Relaxed structures: Pm-3m YAg(100) on I41/a ZrGeO4(001)

2 cells of YAg(100) on 1 of ZrGeO4(001), with [01-1] along [100]; the film is strained by −4.6% and −4.6% in the plane and +5.7% along its normal. The learned potential PET-MAD placed the film on the substrate, for up to three pairs of terminations. DFT then relaxed up to 6 Å on each side of the interface, with the rest of the substrate held and the rest of the film rigid, and the same atoms of each slab alone.

The interface (8 Ag, 7 Ge, 28 O, 8 Y and 7 Zr atoms), relaxed in r2SCAN+rVV10:
58
Lattice="4.8685 0 0 0 4.8685 0 0 0 46.08" pbc="T T F"
O 1.043 1.234 6.743
O 3.822 3.633 6.743
Ge 0 4.867 7.477
Zr 2.433 2.433 7.704
O 3.622 0.885 8.415
O 1.246 3.982 8.414
O 1.318 1.591 9.444
O 3.55 3.276 9.444
Ge 0 2.434 10.269
Zr 2.434 4.867 10.259
O 4.026 1.128 11.12
O 0.843 3.741 11.119
O 1.594 1.137 12.042
O 3.275 3.732 12.042
Zr 0 0 12.91
Ge 2.434 2.434 12.91
O 3.732 1.594 13.778
O 1.137 3.275 13.778
O 1.137 0.84 14.68
O 3.732 4.028 14.68
Ge 2.434 0 15.548
Zr 0 2.434 15.548
O 3.275 1.297 16.416
O 1.594 3.571 16.416
O 0.84 1.297 17.319
O 4.028 3.571 17.319
Ge 0 0 18.186
Zr 2.434 2.434 18.186
O 3.571 0.84 19.054
O 1.297 4.028 19.054
O 1.289 1.583 19.956
O 3.58 3.285 19.956
Zr 2.435 0 20.83
Ge 0.001 2.434 20.823
O 3.988 1.178 21.701
O 0.883 3.69 21.7
O 1.561 1.152 22.609
O 3.312 3.716 22.609
Ge 2.437 2.434 23.443
Zr 0.002 4.868 23.43
O 3.568 1.453 24.412
O 1.305 3.414 24.412
Y 2.437 4.867 25.999
Y 0.003 2.433 26.064
Ag 2.437 2.433 27.933
Ag 0.004 4.868 27.957
Y 0.004 2.433 29.847
Y 2.439 4.867 29.82
Ag 2.439 2.433 31.696
Ag 0.004 4.867 31.696
Y 0.004 2.433 33.605
Y 2.439 4.867 33.605
Ag 0.005 0.001 35.486
Ag 2.439 2.436 35.486
Y 0.005 2.431 37.398
Y 2.439 4.865 37.398
Ag 0.005 0.001 39.251
Ag 2.439 2.436 39.251

The strained slab of Pm-3m YAg(100) alone (8 Ag and 8 Y atoms), relaxed in r2SCAN+rVV10:
16
Lattice="4.8685 0 0 0 4.8685 0 0 0 26.88" pbc="T T F"
Y 0.01 2.433 6.899
Y 2.443 4.868 6.9
Ag 2.446 2.435 8.653
Ag 0.008 4.866 8.653
Y 0.009 2.433 10.605
Y 2.443 4.868 10.606
Ag 2.442 2.433 12.487
Ag 0.008 4.867 12.487
Y 0.008 2.433 14.395
Y 2.442 4.867 14.395
Ag 0.009 0.002 16.276
Ag 2.443 2.436 16.276
Y 0.008 2.431 18.189
Y 2.443 4.865 18.189
Ag 0.009 0.002 20.041
Ag 2.443 2.436 20.041
